Relaxed structures: Pnma GeSe(001) on Fm-3m CeO2(110)

1 cell of GeSe(001) on 2 of CeO2(110), with [010] along [1-10]; the film is strained by +1.3% and −0.5% in the plane and −0.6% along its normal. The learned potential PET-MAD placed the film on the substrate, for up to three pairs of terminations. DFT then relaxed up to 6 Å on each side of the interface, with the rest of the substrate held and the rest of the film rigid, and the same atoms of each slab alone.

The interface (20 Ce, 20 Ge, 40 O and 20 Se atoms), relaxed in r2SCAN+rVV10:
100
Lattice="3.8341 0 0 0 10.8444 0 0 0 56" pbc="T T F"
O 0 1.415 7.03
O 3.826 3.987 7.034
O 0 6.837 7.03
O 3.826 9.41 7.034
Ce 1.918 2.706 7.158
Ce 1.918 8.128 7.158
Ce 0.001 5.419 8.793
Ce 0.001 10.841 8.793
O 1.92 1.36 8.905
O 1.917 4.057 8.905
O 1.92 6.782 8.905
O 1.917 9.479 8.905
O 0.001 1.354 10.821
O 3.833 4.06 10.82
O 0.001 6.776 10.821
O 3.833 9.482 10.82
Ce 1.918 2.711 10.865
Ce 1.918 8.133 10.865
Ce 0 0 12.729
O 1.917 1.355 12.729
O 1.917 4.067 12.729
Ce 0 5.422 12.729
O 1.917 6.778 12.729
O 1.917 9.489 12.729
O 0 1.355 14.646
Ce 1.917 2.711 14.646
O 0 4.067 14.646
O 0 6.778 14.646
Ce 1.917 8.133 14.646
O 0 9.489 14.646
Ce 0 0 16.563
O 1.917 1.355 16.563
O 1.917 4.067 16.563
Ce 0 5.422 16.563
O 1.917 6.778 16.563
O 1.917 9.489 16.563
O 0 1.355 18.48
Ce 1.917 2.711 18.48
O 0 4.067 18.48
O 0 6.778 18.48
Ce 1.917 8.133 18.48
O 0 9.489 18.48
Ce 0.001 5.428 20.37
O 1.918 6.762 20.392
O 1.917 9.495 20.4
Ce 0 10.832 20.37
O 1.916 1.364 20.469
O 1.917 4.044 20.466
Ce 1.917 2.708 22.295
O 0.003 6.789 22.294
Ce 1.918 8.117 22.292
O 0 9.474 22.318
O 3.832 1.324 22.501
O 0 4.093 22.471
O 1.922 6.652 24.088
Ce 0.005 5.575 24.163
O 1.916 9.531 24.217
Ce 3.832 10.65 24.163
O 1.917 3.993 24.573
O 1.911 1.306 24.689
Ge 1.909 2.699 25.743
Se 3.822 2.675 27.197
Se 1.849 6.303 27.198
Ge 3.797 10.24 28.15
Ge 3.77 5.622 28.671
Se 1.881 0.337 29.544
Se 3.784 8.093 29.698
Ge 1.882 2.976 30.004
Ge 1.868 8.408 31.404
Se 3.796 2.712 31.688
Se 1.873 5.888 31.849
Ge 3.791 0.218 32.325
Ge 3.79 5.638 33.551
Se 1.871 0.468 34.024
Se 3.787 8.123 34.133
Ge 1.867 2.947 34.593
Ge 1.869 8.372 35.827
Se 3.787 2.699 36.29
Se 1.873 5.888 36.394
Ge 3.791 0.218 36.87
Ge 3.79 5.638 38.096
Se 1.871 0.468 38.569
Se 3.787 8.123 38.678
Ge 1.867 2.947 39.138
Ge 1.869 8.372 40.372
Se 3.787 2.699 40.835
Se 1.873 5.888 40.939
Ge 3.791 0.218 41.415
Ge 3.79 5.638 42.641
Se 1.871 0.468 43.115
Se 3.787 8.123 43.223
Ge 1.865 2.94 43.759
Ge 1.869 8.445 44.895
Se 3.784 2.68 45.44
Se 1.875 5.929 45.529
Ge 3.784 0.206 46.074
Ge 3.79 5.639 47.186
Se 1.866 0.585 47.742
Se 3.79 8.197 47.666
Ge 1.872 9.214 49.015

The strained slab of Pnma GeSe(001) alone (20 Ge and 20 Se atoms), relaxed in r2SCAN+rVV10:
40
Lattice="3.8341 0 0 0 10.8444 0 0 0 38.4" pbc="T T F"
Ge 1.878 3.74 7.705
Se 1.877 5.964 8.956
Se 3.795 2.76 9.089
Ge 3.796 0.186 9.505
Ge 3.793 5.586 10.65
Se 1.878 0.451 11.182
Se 3.794 8.074 11.216
Ge 1.877 2.996 11.789
Ge 1.877 8.333 12.921
Se 3.795 2.672 13.469
Se 1.878 5.854 13.562
Ge 3.796 0.184 14.038
Ge 3.795 5.604 15.264
Se 1.877 0.434 15.737
Se 3.792 8.089 15.846
Ge 1.873 2.914 16.306
Ge 1.874 8.338 17.54
Se 3.792 2.665 18.003
Se 1.878 5.854 18.108
Ge 3.796 0.184 18.583
Ge 3.795 5.604 19.809
Se 1.877 0.434 20.283
Se 3.792 8.089 20.391
Ge 1.873 2.914 20.851
Ge 1.874 8.338 22.085
Se 3.792 2.665 22.549
Se 1.878 5.854 22.653
Ge 3.796 0.184 23.129
Ge 3.795 5.604 24.355
Se 1.877 0.434 24.828
Se 3.792 8.089 24.937
Ge 1.87 2.906 25.473
Ge 1.875 8.411 26.609
Se 3.789 2.646 27.154
Se 1.88 5.895 27.242
Ge 3.789 0.172 27.787
Ge 3.795 5.606 28.899
Se 3.795 8.163 29.379
Se 1.872 0.551 29.456
Ge 1.877 9.18 30.728
